Relaxed surfaces of TiAg3 (P4/nmm)

Miller indices refer to the conventional cell with roughly a = 2.9 Å, c = 16.3 Å. A slab's termination, or an adsorbate's site, needn't be the most stable one. Unless it was free, the lattice is the bulk crystal's, which may come from another functional.

A (001) slab (6 Ag and 2 Ti atoms), relaxed in PBEsol with the first 3 atoms held:
8
Lattice="2.8635 0 0 0 2.8635 0 0 0 28.882" pbc="T T F"
Ag 2.148 2.148 11.406
Ag 0.716 0.716 13.432
Ag 2.148 2.148 15.478
Ag 2.148 2.148 7.376
Ag 0.716 0.716 9.368
Ti 0.716 0.716 17.553
Ti 2.148 2.148 19.442
Ag 0.716 0.716 21.457

A (001) slab (6 Ag and 2 Ti atoms), relaxed in PBEsol with the first 4 atoms held:
8
Lattice="2.8635 0 0 0 2.8635 0 0 0 28.9022" pbc="T T F"
Ag 0.716 0.716 11.406
Ag 2.148 2.148 13.452
Ti 0.716 0.716 15.534
Ti 2.148 2.148 17.424
Ag 0.716 0.716 7.388
Ag 2.148 2.148 9.377
Ag 0.716 0.716 19.531
Ag 2.148 2.148 21.562

A (104) slab (30 Ag and 10 Ti atoms), relaxed in PBEsol:
40
Lattice="2.8635 0 0 0 19.8632 0 0 0 24.1379" pbc="T T F"
Ti 0.716 0.352 7.447
Ag 2.148 2.882 7.385
Ag 0.716 5.381 7.392
Ag 2.148 7.865 7.389
Ag 0.716 10.344 7.381
Ag 2.148 12.832 7.384
Ag 0.716 15.348 7.426
Ti 2.148 17.9 7.526
Ag 2.148 1.236 9.75
Ag 0.716 3.73 9.734
Ag 2.148 6.206 9.724
Ag 0.716 8.692 9.718
Ag 2.148 11.171 9.702
Ag 0.716 13.675 9.73
Ti 2.148 16.23 9.779
Ti 0.716 18.592 9.755
Ag 2.148 9.519 12.047
Ag 0.716 12.009 12.034
Ag 0.716 2.089 12.091
Ag 2.148 4.563 12.073
Ag 0.716 7.044 12.064
Ti 2.148 14.545 12.087
Ti 0.716 16.925 12.051
Ag 2.148 19.462 12.104
Ag 0.716 0.436 14.435
Ag 2.148 2.915 14.42
Ag 0.716 5.401 14.414
Ag 2.148 7.877 14.404
Ag 0.716 10.371 14.388
Ti 2.148 12.879 14.383
Ti 0.716 15.241 14.359
Ag 2.148 17.795 14.408
Ti 0.716 13.57 16.612
Ag 0.716 3.742 16.749
Ag 2.148 6.226 16.746
Ti 2.148 11.255 16.691
Ag 2.148 16.123 16.712
Ag 2.148 1.263 16.757
Ag 0.716 8.725 16.753
Ag 0.716 18.639 16.754
